Relaxed point defects in In10Sn2O19 (Cmc21)

Each is one defect in a periodic cell, named by the atoms that it adds and removes. Nearby atoms may have rearranged, and its site needn't be the most stable one. Unless it was free, the lattice is the bulk crystal's, which may come from another functional.

Sn in place of one In atom (In39O76Sn9, charge +1), relaxed in r2SCAN:
124
Lattice="7.0792 0 8.5219 -7.0792 0 8.5219 3.5396 -15.9988 0" pbc="T T T"
O 0.018 -1.228 0.409
O 3.554 -13.875 1.208
In 1.759 -9.963 1.771
O 3.543 -11.27 2.068
O 0.008 -2.737 2.693
O -1.811 -0.501 2.921
O 1.835 -0.548 2.953
In 3.545 -13.102 3.194
Sn 3.531 -7.742 3.268
O 1.828 -8.768 3.523
In 3.541 -4.422 3.621
In -0.005 -0.695 3.875
O 1.758 -12.672 4.109
O 5.327 -12.677 4.122
In 3.544 -0.913 4.101
O -1.634 -4.951 4.169
O 1.64 -4.882 4.225
Sn -0.023 -3.839 4.369
In -0.003 -9.276 4.46
O -0.007 -14.894 4.582
O 7.105 -14.887 4.593
O 3.547 -14.782 4.667
O 3.525 -6.785 4.999
O -3.475 -2.627 5.292
O 3.576 -2.636 5.27
O -0.024 -2.114 5.452
O 0.003 -7.382 5.612
In 5.352 -14.055 5.7
In 1.726 -14.05 5.688
In -1.786 -6.075 6.003
In 1.767 -6.035 6.034
In 5.292 -6.049 6.03
O -0.04 -4.713 6.328
O -0.001 -9.967 6.44
O 7.086 -9.966 6.445
O 0.005 -13.3 6.771
O 7.071 -13.307 6.778
O 3.541 -13.267 6.966
O -3.523 -5.212 7.102
O 3.53 -5.205 7.106
O -1.708 -15.525 7.23
O 1.731 -15.513 7.199
O 5.338 -15.526 7.22
O 8.818 -15.507 7.213
In -3.524 -3.037 7.307
In 3.544 -3 7.32
In -0.018 -2.877 7.424
Sn 0 -8.26 7.531
Sn 7.084 -8.255 7.532
O -1.718 -7.247 7.766
O 1.697 -7.22 7.786
O 5.369 -7.235 7.779
In 0.002 -11.601 7.87
In 7.076 -11.607 7.878
In 3.531 -15.275 8.158
In 0.019 -15.052 8.329
In 7.083 -15.078 8.329
O -5.279 -3.299 8.35
O 1.756 -3.297 8.343
O 5.311 -3.325 8.348
O -1.892 -11.074 8.465
O 1.898 -11.074 8.461
O 5.182 -11.07 8.462
O 8.976 -11.093 8.467
O -1.778 -3.312 8.454
Sn -3.529 -12.157 8.642
Sn 3.542 -12.149 8.638
In -3.541 -6.74 8.718
In 3.537 -6.731 8.715
O 3.538 -1.135 8.828
O -3.434 -1.122 8.9
O -0.093 -1.22 8.97
O -0.001 -9.174 9.28
O 7.086 -9.173 9.28
O 0.011 -13.374 9.568
O 7.065 -13.385 9.561
O 3.527 -13.87 9.733
O -3.542 -8.615 9.875
O 3.539 -8.612 9.869
In 1.823 -1.955 9.934
In 5.269 -1.963 9.94
In -5.262 -1.97 9.953
Sn -1.816 -1.953 9.959
In 1.756 -9.951 10.289
In -1.759 -9.947 10.292
In 5.322 -9.944 10.288
O 3.538 -11.263 10.586
O -3.562 -6.029 10.694
O 3.524 -6.031 10.691
O -3.444 -2.738 10.986
O 3.533 -2.712 11.022
O -0.13 -2.741 11.17
O -0.005 -10.772 11.371
O 7.07 -10.781 11.367
O -1.821 -0.524 11.397
O 1.792 -0.54 11.459
In 0.006 -12.975 11.598
In 7.074 -12.996 11.593
In 3.54 -13.084 11.719
Sn 3.531 -7.741 11.783
O -1.838 -8.756 12.049
O 1.825 -8.758 12.041
O 5.243 -8.752 12.047
In 3.546 -4.41 12.123
In -0.011 -0.676 12.41
O 5.321 -12.674 12.648
In 3.548 -0.931 12.576
O 1.76 -12.654 12.651
O -1.638 -4.959 12.701
O 1.632 -4.874 12.713
Sn -0.033 -3.842 12.878
In -0.003 -9.268 12.986
O 3.529 -14.775 13.191
O 3.515 -6.784 13.515
O -0.01 -2.115 13.942
O -0.002 -7.376 14.138
In 5.358 -14.058 14.224
In 1.735 -14.025 14.24
In 1.765 -6.027 14.542
O -0.01 -4.702 14.835
O 3.557 -13.276 15.492
In 0.008 -2.86 15.947
O 1.705 -7.212 16.297
In 3.548 -15.295 16.69

In in place of one O atom (In41O75Sn8, charge +1), loosely relaxed in r2SCAN:
124
Lattice="7.0792 0 8.5219 -7.0792 0 8.5219 3.5396 -15.9988 0" pbc="T T T"
O 3.427 -13.892 1.142
In 1.755 -10.017 1.722
O 3.532 -11.295 2.009
O 1.752 -0.184 2.533
O 0.158 -2.634 2.809
In 3.553 -13.137 3.126
O -1.743 -0.529 3.108
Sn 3.545 -7.849 3.214
In 3.545 -4.493 3.226
O 1.811 -8.795 3.451
In 0.161 -0.651 3.841
O 1.79 -12.696 4.1
O 5.273 -12.51 4.051
O -1.528 -4.854 4.203
O 1.819 -4.772 4.315
In 0.002 -9.322 4.427
Sn 0.109 -3.772 4.459
O 0.012 -14.89 4.578
O 3.626 -14.762 4.668
O 3.549 -6.951 4.967
O -3.429 -2.683 5.355
O 0.033 -7.41 5.554
O 0.384 -2.073 5.608
In 1.75 -14.092 5.664
In 5.359 -13.869 5.65
In 1.826 -6.158 5.962
In 5.28 -6.145 5.961
In -1.738 -6.043 5.981
In 2.584 -1.396 6.122
O 0.077 -4.757 6.346
O 0.017 -10.022 6.394
O 7.087 -9.998 6.375
O 0.018 -13.343 6.746
O 7.038 -13.268 6.815
O 3.609 -13.33 6.961
O 5.429 -15.569 7.081
O 3.55 -5.379 7.115
O -3.525 -5.264 7.102
O -1.743 -15.52 7.216
O 1.757 -15.517 7.205
O 8.741 -15.446 7.16
In -3.523 -3.062 7.364
Sn 0.025 -8.321 7.477
Sn 7.08 -8.307 7.469
O -1.689 -7.3 7.682
O 1.728 -7.316 7.735
O 5.38 -7.309 7.736
In 3.449 -3.365 7.7
In 0.106 -3.121 7.674
In 0.021 -11.656 7.857
In 7.068 -11.552 7.899
In 3.582 -15.354 8.116
In 0.005 -15.073 8.317
In 7.107 -14.977 8.399
O -1.883 -11.111 8.415
O 1.924 -11.109 8.417
O 9.004 -11.066 8.377
O 5.145 -11.043 8.396
O -5.341 -3.359 8.354
O -1.769 -3.417 8.456
Sn -3.539 -12.171 8.592
Sn 3.562 -12.19 8.621
In -3.526 -6.87 8.601
In 3.555 -6.844 8.712
O 5.279 -3.466 8.658
O -3.507 -1.163 8.761
O 1.714 -3.633 8.889
O 0.096 -1.282 8.893
O 6.98 -1.265 8.882
O 3.474 -0.915 9.144
O 7.083 -9.267 9.205
O 0.017 -9.209 9.235
O 0.034 -13.354 9.53
O 7.044 -13.275 9.574
O 3.639 -13.925 9.683
O -3.531 -8.683 9.809
In -5.283 -1.892 9.84
O 3.558 -8.661 9.863
In -1.799 -1.907 9.914
In 5.235 -1.873 10.044
In 1.793 -1.942 10.145
In -1.743 -10.002 10.235
In 1.786 -9.979 10.249
In 5.321 -9.999 10.274
O 3.556 -11.311 10.551
O -3.557 -6.165 10.582
O 3.581 -6.06 10.672
O -3.571 -2.612 11.049
O 3.572 -2.698 11.134
O 0.026 -10.753 11.313
O 7.077 -10.805 11.348
O -0.16 -2.674 11.297
O -1.788 -0.295 11.26
In 7.085 -13.012 11.625
In 0.024 -12.893 11.568
In 3.536 -13.145 11.684
O 1.738 -0.604 11.729
Sn 3.555 -7.758 11.771
O -1.796 -8.782 11.969
O 1.856 -8.772 12.012
O 5.246 -8.791 12.031
In 3.582 -4.454 12.141
In -3.604 -0.527 12.251
In -0.153 -0.697 12.515
O 5.31 -12.697 12.627
O 1.822 -12.517 12.625
O 1.614 -4.837 12.736
In 3.567 -0.961 12.699
O -1.789 -4.814 12.786
In 0.024 -9.291 12.933
Sn -0.071 -3.825 12.935
O 0.012 -14.542 12.964
O 3.478 -14.76 13.206
O 3.556 -6.689 13.443
O 0.003 -7.397 14.068
O -0.222 -2.149 14.066
In 5.347 -14.084 14.198
In 1.725 -13.898 14.215
In 1.763 -6.021 14.52
O -0.072 -4.774 14.85
O 3.547 -13.272 15.446
In -0.126 -2.989 16.041
O 1.708 -7.289 16.217
In 3.497 -15.33 16.626

In in place of one O atom (In41O75Sn8, charge +3), loosely relaxed in r2SCAN:
124
Lattice="7.0792 0 8.5219 -7.0792 0 8.5219 3.5396 -15.9988 0" pbc="T T T"
O -0.044 -1.232 0.428
O 3.391 -13.938 1.189
In 1.742 -9.993 1.712
O 3.5 -11.309 2.043
O 0.002 -2.693 2.695
O 1.819 -0.467 2.974
In 3.526 -13.123 3.178
Sn 3.535 -7.84 3.182
O -1.886 -0.671 3.213
In 3.524 -4.592 3.292
O 1.797 -8.753 3.441
In 0.029 -0.666 3.964
O 5.295 -12.629 4.091
O -1.605 -4.833 4.136
O 1.785 -12.597 4.155
In 3.531 -0.849 4.161
O 1.729 -4.767 4.259
In -0.059 -9.23 4.373
Sn 0.035 -3.773 4.386
O -0.016 -14.726 4.609
O 3.536 -14.749 4.696
O 3.533 -6.759 4.854
O -3.552 -2.616 5.354
O -0.048 -7.38 5.501
O 0.084 -2.1 5.52
In 1.747 -13.964 5.739
In 5.363 -14 5.689
In 1.746 -6.099 5.919
In 5.303 -6.08 5.919
In -1.764 -6.042 5.92
O -0.072 -10.04 6.316
O 7.126 -9.985 6.296
O 0.021 -4.733 6.329
O -0.007 -13.307 6.811
O 7.063 -13.24 6.826
O 3.594 -13.336 6.973
O -3.545 -5.24 7.005
In 3.531 -1.482 7.028
O 5.473 -15.556 7.228
O 8.657 -15.551 7.234
O -1.744 -15.521 7.18
O 1.722 -15.533 7.166
O 3.515 -5.472 7.166
Sn -0.087 -8.375 7.415
Sn 7.137 -8.322 7.402
In -3.55 -3.076 7.424
In 0.048 -2.92 7.487
O 1.639 -7.402 7.59
O 5.416 -7.356 7.607
O -1.758 -7.309 7.617
In 7.057 -11.477 7.844
In -0.006 -11.604 7.889
In 3.561 -15.339 8.089
O 2.049 -2.961 8.166
O 5.006 -2.962 8.167
In -0.006 -15.094 8.323
O -1.935 -11.167 8.429
O 1.923 -11.138 8.418
O 5.117 -11.018 8.365
O 8.999 -11.049 8.376
In 3.522 -7.316 8.391
O -5.357 -3.351 8.423
O -1.745 -3.357 8.425
In 7.062 -14.75 8.478
Sn -3.594 -12.203 8.641
Sn 3.569 -12.205 8.638
In -3.545 -6.873 8.576
O -3.549 -1.171 8.845
In 3.525 -4.314 8.878
O 0.021 -1.237 8.945
O 7.077 -9.271 9.145
O -0.025 -9.309 9.158
O 3.527 -0.758 9.155
O 0.004 -13.408 9.563
O 7.037 -13.089 9.647
O 3.653 -13.946 9.702
O 3.514 -8.791 9.804
O -3.542 -8.696 9.791
In -5.275 -1.925 9.991
In -1.827 -1.929 9.989
In 1.8 -1.813 10.025
In 5.254 -1.813 10.028
In -1.774 -10.039 10.242
O 3.517 -6.061 10.201
In 1.742 -10.067 10.271
In 5.317 -10.018 10.261
O -3.534 -6.165 10.531
O 3.552 -11.337 10.566
O 3.529 -3.119 10.642
O -3.553 -2.678 11.175
O -0.029 -2.691 11.215
O 0.001 -10.799 11.329
O 7.047 -10.724 11.36
O -1.842 -0.466 11.489
In -0.009 -13.025 11.594
Sn 3.516 -7.636 11.57
In 3.529 -13.148 11.699
In 7.062 -12.877 11.711
O 1.862 -0.676 11.734
O 1.828 -8.674 11.892
O 5.223 -8.639 11.889
O -1.826 -8.793 11.968
In 3.53 -4.244 12.384
In -0.054 -0.666 12.483
O 1.765 -12.632 12.614
O 5.262 -12.598 12.682
O 1.583 -4.825 12.656
O -1.76 -4.746 12.787
In 0.03 -9.251 12.867
Sn -0.058 -3.767 12.908
In 3.527 -0.752 12.959
O -0.01 -14.759 13.085
O 3.518 -14.753 13.224
O 3.522 -6.547 13.233
O 0.021 -7.363 14.009
O -0.113 -2.094 14.042
In 1.689 -13.995 14.216
In 5.306 -13.957 14.269
In 1.742 -6.026 14.442
O -0.043 -4.721 14.851
O 3.46 -13.338 15.499
In -0.072 -2.909 16.008
O 1.732 -7.277 16.15
In 3.491 -15.333 16.617

In in place of one O atom (In41O75Sn8, charge +5), relaxed in r2SCAN:
124
Lattice="7.0792 0 8.5219 -7.0792 0 8.5219 3.5396 -15.9988 0" pbc="T T T"
O 0.008 -1.174 0.329
O 3.534 -14.014 0.842
In 1.62 -9.844 1.855
O 0.005 -2.725 2.847
In 3.529 -14.302 2.854
O -0.011 -10.763 2.908
O 1.583 -0.276 2.925
O -1.562 -0.25 2.913
Sn 3.536 -7.921 3.51
O 2.144 -12.692 3.672
O 4.928 -12.7 3.67
In 3.499 -4.297 3.669
O 2.154 -9.455 3.959
O 4.922 -9.451 3.957
In 3.443 -0.814 4.024
In 0 -0.945 4.166
O -1.675 -4.981 4.279
O 1.672 -5.019 4.269
O 0.157 -14.678 4.355
In 3.539 -11.197 4.475
Sn 0.004 -3.973 4.461
In -0.169 -9.415 4.627
O 3.539 -14.914 4.865
O 3.56 -7.046 5.232
O -3.384 -2.471 5.303
O 3.395 -2.503 5.293
In 1.749 -13.856 5.561
In 5.33 -13.858 5.558
O 0.029 -7.507 5.657
O 0.022 -2.318 5.661
In -1.829 -6.12 6.092
In 1.804 -6.103 6.119
In 5.294 -6.042 6.095
O 3.539 -12.376 6.309
O -0.012 -4.883 6.416
O -0.023 -13.137 6.538
O 7.1 -13.124 6.53
O -0.271 -10.002 6.627
O 7.345 -9.972 6.615
O -1.675 -15.45 6.892
O 8.754 -15.442 6.897
O 1.784 -15.215 7.137
O 5.294 -15.205 7.143
O 3.537 -5.186 7.115
O -3.536 -5.188 7.155
In -3.528 -2.962 7.32
In 3.53 -2.958 7.321
Sn -0.015 -8.235 7.623
Sn 7.095 -8.205 7.611
In 0 -3.133 7.643
In -0.076 -11.67 7.948
In 7.151 -11.65 7.932
O -1.753 -7.26 7.895
O 1.701 -7.236 7.887
O 5.395 -7.188 7.867
In 3.538 -15.436 8.127
In -0.029 -15.058 8.153
In 7.109 -15.043 8.154
Sn -3.545 -12.278 8.375
Sn 3.538 -11.909 8.375
O 1.817 -10.947 8.384
O 5.258 -10.942 8.381
O -5.268 -3.281 8.413
O 5.272 -3.269 8.404
O -1.845 -3.349 8.5
O 1.847 -3.337 8.496
O 9.049 -11.223 8.849
In -3.547 -6.617 8.829
In 3.551 -6.643 8.802
O -3.544 -1.027 8.838
O 3.547 -1.018 8.82
O -1.976 -11.237 8.866
O -0.001 -1.267 8.976
O 3.538 -13.704 9.295
O -0.085 -13.357 9.384
O 7.165 -13.342 9.38
O 0.006 -9.065 9.42
O 7.07 -9.051 9.406
O 3.548 -8.539 9.925
In -5.312 -1.83 9.941
In 5.319 -1.809 9.927
In -1.851 -1.91 10.013
In 1.855 -1.891 10.005
O -3.545 -8.825 10.139
In 1.808 -9.914 10.303
In 5.272 -9.909 10.3
O 3.54 -11.234 10.413
In -1.628 -9.85 10.383
O 3.543 -5.961 10.791
O -3.541 -6.223 10.891
O -3.661 -2.595 11.073
O 3.672 -2.523 11.081
O -0.006 -2.711 11.28
In 3.54 -13.162 11.386
In -0.105 -12.966 11.418
In 7.181 -12.962 11.413
O 0.006 -10.767 11.439
O -1.836 -0.473 11.537
O 1.826 -0.457 11.534
Sn 3.542 -7.69 11.852
O 1.847 -8.773 12.072
O 5.222 -8.789 12.089
In 3.585 -4.255 12.155
O 1.754 -12.683 12.284
O 5.325 -12.68 12.289
In 3.636 -0.794 12.544
In -0.002 -0.737 12.479
O -1.709 -4.885 12.798
O 1.721 -4.838 12.816
O -0.153 -14.688 12.882
Sn -0.001 -3.86 12.929
O 3.539 -14.715 13.012
In 0.161 -9.384 13.139
O 3.52 -6.963 13.679
In 1.697 -13.943 13.935
In 5.379 -13.944 13.937
O -0.009 -2.152 14.049
O -0.023 -7.462 14.164
In 1.812 -6.057 14.594
O 0.008 -4.796 14.865
O 3.54 -13.156 15.172
In 0.005 -3 16.013
In 3.541 -15.453 16.235
O 1.737 -7.211 16.403

In in place of one O atom (In41O75Sn8, charge +2, atomic moments summing to 0.7 μB), loosely relaxed in r2SCAN:
124
Lattice="7.0792 0 8.5219 -7.0792 0 8.5219 3.5396 -15.9988 0" pbc="T T T"
O 3.443 -13.914 1.165
In 1.755 -10.02 1.72
O 3.534 -11.304 2.023
O 1.742 -0.255 2.648
O 0.105 -2.627 2.803
O -1.782 -0.498 3.046
In 3.533 -13.139 3.144
Sn 3.546 -7.852 3.193
In 3.556 -4.516 3.236
O 1.812 -8.789 3.445
In 0.087 -0.647 3.873
O 1.782 -12.686 4.126
O 5.277 -12.548 4.065
O -1.528 -4.846 4.183
O 1.825 -4.74 4.315
In 0.002 -9.316 4.42
Sn 0.108 -3.766 4.449
O 0.003 -14.885 4.596
O 3.603 -14.764 4.696
O 3.556 -6.892 4.915
O -3.417 -2.659 5.345
O 0.034 -7.401 5.542
O 0.429 -2.053 5.602
In 1.734 -14.078 5.69
In 5.326 -13.849 5.697
In 1.821 -6.154 5.934
In 5.303 -6.142 5.928
In -1.74 -6.047 5.958
O 0.06 -4.743 6.329
In 2.639 -1.287 6.275
O 0.017 -10.013 6.388
O 7.084 -9.992 6.365
O 0.004 -13.343 6.769
O 7.035 -13.265 6.832
O 3.571 -13.322 6.984
O 5.404 -15.525 7.144
O 3.559 -5.373 7.079
O -3.52 -5.258 7.078
O -1.749 -15.54 7.214
O 1.737 -15.538 7.207
O 8.719 -15.474 7.192
In -3.529 -3.064 7.354
Sn 0.027 -8.315 7.471
Sn 7.09 -8.304 7.459
In 0.051 -3.083 7.618
O -1.686 -7.292 7.667
O 1.735 -7.307 7.708
O 5.385 -7.304 7.704
In 0.015 -11.641 7.85
In 3.507 -3.42 7.758
In 7.072 -11.534 7.891
In 3.536 -15.33 8.157
In -0.011 -15.083 8.317
In 7.108 -14.962 8.442
O -1.887 -11.124 8.421
O 1.91 -11.108 8.43
O 5.146 -11.061 8.41
O 9.006 -11.085 8.39
O -5.315 -3.372 8.39
O -1.788 -3.417 8.466
Sn -3.537 -12.189 8.612
Sn 3.548 -12.181 8.646
In -3.52 -6.874 8.584
O 5.339 -3.483 8.641
In 3.563 -6.874 8.681
O 1.706 -3.588 8.775
O -3.521 -1.162 8.815
O 0.082 -1.281 8.877
O 7 -1.27 8.887
O 3.458 -1.03 8.951
O 7.084 -9.274 9.189
O 0.011 -9.205 9.228
O 0.021 -13.389 9.556
O 7.047 -13.285 9.609
O 3.626 -13.915 9.712
O -3.53 -8.689 9.797
O 3.557 -8.67 9.846
In -5.288 -1.905 9.876
In -1.794 -1.914 9.923
In 5.255 -1.897 10.031
In 1.782 -1.952 10.113
In -1.743 -10.007 10.232
In 1.773 -9.976 10.25
In 5.323 -9.999 10.273
O 3.542 -11.304 10.573
O -3.551 -6.158 10.56
O 3.581 -6.058 10.631
O 3.562 -2.703 11.09
O -3.557 -2.587 11.14
O 0.021 -10.769 11.315
O 7.074 -10.802 11.347
O -0.116 -2.667 11.28
O -1.753 -0.307 11.275
In 0.003 -12.92 11.579
O 1.773 -0.553 11.642
In 3.528 -13.13 11.71
In 7.075 -12.994 11.654
Sn 3.558 -7.756 11.743
O -1.797 -8.781 11.964
O 1.853 -8.76 12
O 5.255 -8.773 12.013
In 3.591 -4.459 12.114
In -3.563 -0.55 12.229
In -0.089 -0.681 12.498
O 1.777 -12.582 12.64
O 5.299 -12.681 12.657
O 1.631 -4.833 12.712
In 3.557 -0.943 12.688
O -1.77 -4.78 12.785
In 0.024 -9.292 12.923
Sn -0.045 -3.815 12.926
O -0.027 -14.64 13.05
O 3.479 -14.763 13.223
O 3.563 -6.676 13.407
O 0.014 -7.392 14.053
O -0.173 -2.132 14.051
In 5.339 -14.075 14.219
In 1.715 -13.929 14.247
In 1.778 -6.03 14.493
O -0.04 -4.763 14.838
O 3.532 -13.299 15.469
In -0.068 -2.98 16.024
O 1.718 -7.287 16.199
In 3.494 -15.334 16.632

In in place of one O atom (In41O75Sn8, charge +4, atomic moments summing to 0.6 μB), loosely relaxed in r2SCAN:
124
Lattice="7.0792 0 8.5219 -7.0792 0 8.5219 3.5396 -15.9988 0" pbc="T T T"
O 3.342 -13.954 1.206
In 1.74 -9.996 1.713
O 3.503 -11.318 2.055
O 0.025 -2.69 2.685
O 1.757 -0.393 2.831
In 3.526 -13.128 3.194
Sn 3.538 -7.835 3.175
In 3.526 -4.58 3.278
O -1.882 -0.715 3.265
O 1.797 -8.744 3.431
In 0.043 -0.663 3.958
O 5.309 -12.66 4.109
O -1.593 -4.818 4.135
O 1.791 -12.613 4.185
O 1.743 -4.774 4.241
In -0.057 -9.214 4.368
Sn 0.055 -3.777 4.375
O 7.069 -14.807 4.61
O -0.019 -14.738 4.625
O 3.554 -14.762 4.716
O 3.538 -6.763 4.851
O -3.552 -2.639 5.349
O -0.045 -7.368 5.497
O 0.21 -2.097 5.496
In 5.361 -14.009 5.72
In 1.747 -13.989 5.756
In 1.755 -6.109 5.907
In 5.3 -6.085 5.909
In -1.759 -6.034 5.917
O -0.071 -10.032 6.309
O 7.124 -9.973 6.291
O 0.039 -4.724 6.317
O -0.009 -13.33 6.833
O 7.062 -13.252 6.852
O 3.62 -13.378 7.002
O -3.543 -5.246 7.003
O 1.732 -15.554 7.188
O 5.525 -15.615 7.242
O 8.606 -15.609 7.246
O -1.759 -15.543 7.203
O 3.515 -5.464 7.159
In 3.527 -1.394 7.212
Sn -0.083 -8.368 7.409
Sn 7.136 -8.313 7.404
In -3.55 -3.101 7.406
In 0.08 -2.913 7.457
O 1.643 -7.398 7.589
O -1.753 -7.303 7.612
O 5.419 -7.342 7.61
In 7.055 -11.455 7.839
In -0.007 -11.594 7.867
In 3.577 -15.353 8.109
O 2.089 -2.919 8.147
O 4.964 -2.918 8.148
In -0.009 -15.109 8.334
O -1.935 -11.197 8.44
O 1.922 -11.166 8.426
O 9.002 -11.056 8.376
O 5.111 -11.022 8.366
In 3.525 -7.316 8.387
O -5.378 -3.358 8.381
O -1.724 -3.365 8.383
In 7.063 -14.709 8.542
In -3.543 -6.882 8.57
Sn -3.602 -12.216 8.66
Sn 3.575 -12.216 8.657
O -3.549 -1.203 8.838
In 3.525 -4.319 8.868
O 0.056 -1.257 8.929
O 6.997 -1.254 8.935
O -0.025 -9.325 9.141
O 7.076 -9.287 9.134
O 3.528 -0.703 9.278
O 0.002 -13.437 9.583
O 3.7 -13.961 9.718
O 7.037 -13.046 9.68
O 3.516 -8.79 9.797
O -3.542 -8.698 9.786
In -5.306 -1.946 9.934
In -1.797 -1.949 9.934
In 1.798 -1.823 10.064
In 5.256 -1.826 10.069
In -1.776 -10.034 10.233
O 3.518 -6.049 10.199
In 1.744 -10.057 10.259
In 5.316 -10.019 10.263
O -3.524 -6.154 10.522
O 3.547 -11.344 10.579
O 3.526 -3.131 10.632
O -0.05 -2.686 11.205
O -3.553 -2.627 11.205
O 0.004 -10.787 11.327
O -1.782 -0.391 11.347
O 7.044 -10.719 11.372
In -0.01 -12.974 11.586
Sn 3.517 -7.633 11.565
In 3.525 -13.151 11.713
In 7.058 -12.859 11.75
O 1.855 -0.71 11.779
O 1.825 -8.664 11.882
O 5.223 -8.631 11.884
O -1.819 -8.782 11.954
In 3.532 -4.266 12.375
In -3.55 -0.716 12.376
In -0.069 -0.661 12.476
O 1.749 -12.66 12.634
O 5.25 -12.612 12.716
O 1.573 -4.809 12.654
O -1.775 -4.738 12.78
In 0.031 -9.23 12.863
Sn -0.073 -3.766 12.9
In 3.523 -0.763 12.995
O 3.498 -14.765 13.243
O 3.523 -6.52 13.216
O 0.02 -7.348 14.008
O -0.224 -2.086 14.02
In 1.691 -14.003 14.246
In 5.301 -13.982 14.289
In 1.74 -6.017 14.44
O -0.056 -4.71 14.84
O 3.431 -13.38 15.528
In -0.105 -2.903 15.981
O 1.728 -7.266 16.149
In 3.473 -15.348 16.64

In in place of one Sn atom (In41O76Sn7, charge -1), loosely relaxed in r2SCAN:
124
Lattice="7.0792 0 8.5219 -7.0792 0 8.5219 3.5396 -15.9988 0" pbc="T T T"
O 0.004 -1.226 0.403
O 3.539 -13.86 1.198
In 1.751 -9.942 1.788
O 3.541 -11.259 2.071
O -0.001 -2.759 2.674
O -1.817 -0.518 2.909
O 1.819 -0.522 2.913
In 3.54 -13.102 3.188
Sn 3.54 -7.741 3.281
O 1.849 -8.779 3.568
In 3.543 -4.406 3.624
In -0.001 -0.71 3.845
O 1.758 -12.675 4.111
O 5.324 -12.675 4.111
In 3.538 -0.934 4.051
O -1.634 -4.937 4.188
O 1.638 -4.933 4.194
Sn 0.001 -3.851 4.359
In -0.008 -9.276 4.48
O 0.014 -14.894 4.582
O 7.07 -14.895 4.582
O 3.541 -14.799 4.611
O 3.541 -6.78 5.007
O -3.528 -2.631 5.28
O 3.541 -2.636 5.281
O 0.001 -2.121 5.423
O 0.008 -7.391 5.636
In 1.759 -14.064 5.697
In 5.325 -14.063 5.697
In -1.775 -6.051 6.028
In 1.772 -6.044 6.037
In 5.309 -6.041 6.034
O -0.002 -4.712 6.314
O -0.052 -9.975 6.464
O 7.138 -9.97 6.463
O 0.007 -13.326 6.763
O 7.078 -13.324 6.762
O 3.543 -13.331 6.894
O -3.536 -5.213 7.101
O 3.541 -5.214 7.106
O -1.736 -15.512 7.203
O 1.734 -15.546 7.2
O 5.349 -15.543 7.201
O 8.82 -15.513 7.202
In -3.532 -3.006 7.318
In 3.538 -3.004 7.32
In 0.002 -2.847 7.418
Sn 0.001 -8.275 7.566
Sn 7.084 -8.271 7.566
O -1.722 -7.245 7.769
O 1.713 -7.237 7.78
O 5.372 -7.233 7.779
In 0.01 -11.655 7.887
In 7.073 -11.652 7.886
In 3.541 -15.25 8.175
In 0.011 -15.102 8.312
In 7.074 -15.101 8.312
O -5.308 -3.344 8.338
O -1.766 -3.343 8.348
O 1.77 -3.341 8.345
O 5.313 -3.344 8.339
O -1.876 -11.069 8.483
O 8.96 -11.072 8.485
O 1.828 -10.982 8.472
O 5.256 -10.979 8.471
Sn -3.535 -12.134 8.644
In 3.543 -12.11 8.588
In -3.537 -6.731 8.721
In 3.542 -6.726 8.722
O -3.539 -1.155 8.823
O 3.547 -1.154 8.821
O 0.002 -1.217 8.915
O -0.024 -9.015 9.393
O 7.111 -9.014 9.392
O -0.042 -13.414 9.557
O 7.118 -13.412 9.557
O 3.537 -13.903 9.758
O -3.538 -8.61 9.892
O 3.544 -8.579 9.881
In -5.259 -1.98 9.93
In -1.804 -1.966 9.933
In 1.809 -1.963 9.93
In 5.266 -1.981 9.932
In -1.746 -9.94 10.309
In 1.762 -9.949 10.298
In 5.322 -9.946 10.297
O 3.541 -11.206 10.648
O -3.537 -6.031 10.701
O 3.54 -6.013 10.701
O -3.534 -2.729 11.013
O 3.534 -2.722 11.012
O 0 -2.743 11.199
O -0.005 -10.781 11.381
O 7.085 -10.782 11.381
O -1.82 -0.512 11.446
O 1.817 -0.51 11.445
In 0.002 -13.006 11.588
In 7.081 -13.007 11.589
In 3.541 -13.073 11.675
Sn 3.54 -7.734 11.788
O -1.849 -8.779 12.09
O 1.826 -8.742 12.053
O 5.253 -8.743 12.057
In 3.541 -4.399 12.144
In -0.002 -0.673 12.375
O 1.754 -12.673 12.636
O 5.328 -12.675 12.637
In 3.541 -0.93 12.569
O -1.63 -4.929 12.711
O 1.638 -4.921 12.718
Sn 0.001 -3.834 12.88
In 0.01 -9.273 13.001
O 3.541 -14.767 13.185
O 3.537 -6.793 13.527
O -0.001 -2.105 13.948
In 1.727 -14.06 14.203
In 5.355 -14.059 14.205
O -0.003 -7.388 14.158
In 1.773 -6.044 14.551
O 0.001 -4.708 14.832
O 3.542 -13.249 15.493
In 0.003 -2.852 15.935
O 1.723 -7.237 16.294
In 3.542 -15.287 16.686
